Relaxed structures: I-4 ZnGa2Se4(100) on Fm-3m BaO(100)

1 cell of ZnGa2Se4(100) on 4 of BaO(100), with [010] along [001]; the film is strained by +1.4% and −0.3% in the plane and −0.4% along its normal. The learned potential PET-MAD placed the film on the substrate, for up to three pairs of terminations. DFT then relaxed up to 6 Å on each side of the interface, with the rest of the substrate held and the rest of the film rigid, and the same atoms of each slab alone.

The interface (28 Ba, 14 Ga, 28 O, 28 Se and 7 Zn atoms), relaxed in r2SCAN+rVV10:
105
Lattice="3.9007 3.9007 0 -7.8013 7.8013 0 0 0 53.76" pbc="T T F"
Ba -0.001 3.9 7.306
Ba 3.9 3.899 7.306
Ba -3.901 7.8 7.306
Ba -0.001 7.8 7.306
O -1.955 5.843 7.444
O 1.946 5.843 7.444
O -5.856 9.743 7.444
O -1.955 9.743 7.444
Ba -1.947 1.954 10.036
Ba 1.953 1.954 10.036
O -0.007 3.905 9.977
O 3.893 3.905 9.977
Ba -5.848 5.855 10.036
Ba -1.947 5.855 10.036
O -3.908 7.806 9.977
O -0.007 7.806 9.977
Ba 0 0 12.816
O -1.95 1.95 12.816
O 1.95 1.95 12.816
Ba -3.901 3.901 12.816
Ba 0 3.901 12.816
O -5.851 5.851 12.816
O -1.95 5.851 12.816
Ba -3.901 7.801 12.816
O 0 0 15.574
Ba -1.95 1.95 15.574
Ba 1.95 1.95 15.574
O -3.901 3.901 15.574
O 0 3.901 15.574
Ba -5.851 5.851 15.574
Ba -1.95 5.851 15.574
O -3.901 7.801 15.574
Ba 0 0 18.332
O -1.95 1.95 18.332
O 1.95 1.95 18.332
Ba -3.901 3.901 18.332
Ba 0 3.901 18.332
O -5.851 5.851 18.332
O -1.95 5.851 18.332
Ba -3.901 7.801 18.332
Ba 1.954 5.843 21.106
Ba -1.95 5.854 21.114
Ba -5.847 9.739 21.108
Ba -1.949 9.747 21.125
O -3.896 3.901 21.18
O -0.004 3.899 21.203
O -7.792 7.794 21.177
O -3.899 7.798 21.175
O 1.946 1.979 23.684
O -1.941 5.841 23.714
O 1.956 5.833 23.701
O -1.939 9.722 23.739
Ba -3.862 3.874 23.852
Ba 0 3.889 23.854
Ba 3.868 3.897 23.858
Ba -3.892 7.783 23.882
Se -1.873 8.445 26.737
Se -5.908 8.471 26.686
Ga -5.84 6.561 28.04
Ga -1.994 7.023 28.574
Zn -5.74 9.832 28.562
Se 0.132 6.381 29.511
Se -0.094 2.537 29.578
Se -3.966 6.496 29.72
Se -3.744 10.264 29.764
Ga -0.004 0.586 31.043
Zn -3.816 4.444 31.041
Ga 0.03 4.477 31.024
Se -5.738 8.374 32.32
Se -2.019 8.369 32.345
Se -1.875 4.372 32.508
Se 1.963 4.608 32.472
Zn 1.983 2.528 33.782
Ga -5.82 6.433 33.774
Ga -1.92 6.435 33.778
Se -0.09 2.526 35.1
Se 0.125 6.415 35.068
Se -3.867 6.541 35.207
Se -3.846 10.242 35.242
Ga 0.03 0.584 36.533
Zn -3.868 4.478 36.537
Ga 0.031 4.482 36.528
Se -5.726 8.366 37.823
Se -2.041 8.377 37.855
Se -1.896 4.391 37.997
Se 1.984 4.59 37.962
Zn 1.983 2.528 39.292
Ga -5.82 6.433 39.283
Ga -1.92 6.435 39.287
Se -0.09 2.526 40.61
Se 0.125 6.415 40.578
Se -3.86 6.535 40.718
Se -3.857 10.252 40.747
Zn -3.844 4.448 42.041
Ga 0.052 4.482 42.037
Ga 0.032 0.603 42.054
Se -5.743 8.273 43.331
Se -1.999 8.495 43.343
Se -1.866 4.381 43.548
Se 1.978 4.593 43.502
Ga -2.464 6.503 44.468
Zn -5.273 10.261 44.564
Ga -5.89 6.466 45.042
Se -3.847 6.347 46.287
Se -3.872 10.428 46.393

The strained slab of I-4 ZnGa2Se4(100) alone (14 Ga, 28 Se and 7 Zn atoms), relaxed in r2SCAN+rVV10:
49
Lattice="3.9007 3.9007 0 -7.8013 7.8013 0 0 0 33.6" pbc="T T F"
Se -5.925 8.375 6.95
Se -1.828 8.36 7.065
Ga -5.848 6.497 8.296
Zn -5.725 9.769 8.784
Ga -1.998 6.978 8.882
Se -0.076 2.522 9.828
Se 0.131 6.367 9.783
Se -3.976 6.493 10.002
Se -3.745 10.243 10.019
Ga 0.002 0.573 11.285
Zn -3.808 4.436 11.31
Ga 0.038 4.45 11.285
Se -5.739 8.363 12.58
Se -2.015 8.361 12.607
Se 1.974 4.596 12.725
Se -1.867 4.362 12.771
Zn 1.99 2.52 14.043
Ga -5.813 6.424 14.034
Ga -1.913 6.426 14.039
Se 0.133 6.407 15.329
Se -0.083 2.518 15.361
Se -3.86 6.532 15.468
Se -3.839 10.233 15.503
Ga 0.037 0.575 16.793
Zn -3.861 4.47 16.798
Ga 0.038 4.474 16.789
Se -5.718 8.357 18.084
Se -2.034 8.368 18.116
Se 1.991 4.582 18.222
Se -1.888 4.382 18.257
Ga -5.813 6.424 19.544
Ga -1.913 6.426 19.548
Zn 1.99 2.52 19.552
Se 0.133 6.407 20.838
Se -0.083 2.518 20.87
Se -3.853 6.527 20.979
Se -3.85 10.243 21.008
Ga 0.039 0.595 22.314
Zn -3.836 4.44 22.302
Ga 0.059 4.473 22.297
Se -5.736 8.264 23.591
Se -1.992 8.486 23.603
Se -1.859 4.372 23.809
Se 1.985 4.585 23.763
Ga -2.457 6.494 24.729
Zn -5.266 10.253 24.825
Ga -5.883 6.457 25.302
Se -3.84 6.338 26.547
Se -3.865 10.42 26.654
